Relaxed structures from a DFT study of the aqueous cleavage of the Si-O bond of SiF3-OSiF3 (a cluster model of SiO2) by F⁻; 3 further explicit waters

They can include metastable forms and fragments. Learned potentials proposed many of the starting structures.

The products' complex (7 F, 6 H, 4 O and 2 Si atoms, charge -1, singlet), relaxed in B3LYP-D4 in a continuum of water:
19
pbc="F F F"
F 1.096 -2.513 2.949
Si -0.177 -2.971 2.112
F -1.461 -2.56 2.957
F -0.148 -4.565 2.177
O -0.188 -2.556 0.586
Si -0.24 1.09 0.98
F 1.141 1.729 1.577
F -0.265 2.314 -0.212
F -0.224 -0.081 2.201
F -1.639 1.686 1.579
O 0.89 2.81 -2.641
O -0.04 0.22 -2.8
O -0.217 -0.115 -0.155
H -0.19 0.081 -1.133
H 1.856 2.88 -2.597
H 0.595 2.768 -1.709
H -0.903 0.229 -3.243
H -0.2 -1.584 0.275
H 0.313 1.137 -2.905

An intermediate (7 F, 6 H, 4 O and 2 Si atoms, charge -1, singlet), relaxed in B3LYP-D4 in a continuum of water:
19
pbc="F F F"
F -2.287 1.341 -1.549
Si -2.035 0.928 -0.029
F -2.845 2.004 0.827
F -2.83 -0.44 0.166
O -0.505 0.866 0.285
Si 0.532 0.365 1.605
F 0.721 1.916 2.205
F 1.535 -0.328 2.768
F 1.877 0.548 0.567
F -0.826 0.076 2.575
O -0.101 -1.552 -1.628
O 1.614 0.498 -2.151
O 0.33 -1.415 0.924
H 1.04 -2.024 1.186
H 0.203 -2.368 -2.054
H 1.166 1.296 -2.471
H 0.498 -0.835 -1.963
H 0.183 -1.519 -0.078
H 1.73 0.642 -1.187

An intermediate (7 F, 6 H, 4 O and 2 Si atoms, charge -1, singlet), relaxed in B3LYP-D4 in a continuum of water:
19
pbc="F F F"
F 0.184 0.786 2.535
Si -1.177 0.494 1.778
F -1.725 -0.909 2.27
F -2.212 1.558 2.354
O -1.101 0.556 0.196
Si -0.626 1.617 -1.005
F -1.702 2.624 -1.692
F -0.991 0.446 -2.171
F 0.924 1.623 -1.525
F -0.24 2.795 0.137
O 2.828 0.216 0.245
O 0.876 -1.642 0.871
O -0.504 -2.2 -1.45
H 2.148 -0.462 0.472
H 2.376 0.797 -0.387
H 1.199 -2.468 1.261
H 0.411 -1.909 0.042
H -0.697 -1.302 -1.788
H 0.027 -2.62 -2.143

A reactant or product on its own (6 F, 1 O and 2 Si atoms, singlet), relaxed in B3LYP-D4 in a continuum of water:
9
pbc="F F F"
F -2.474 0.191 0.785
Si -1.164 -0.685 0.84
F -0.711 -0.803 2.345
F -1.514 -2.13 0.315
O -0.014 -0.032 -0.045
Si 1.161 0.679 -0.849
F 1.416 -0.051 -2.223
F 2.501 0.647 -0.019
F 0.798 2.184 -1.148
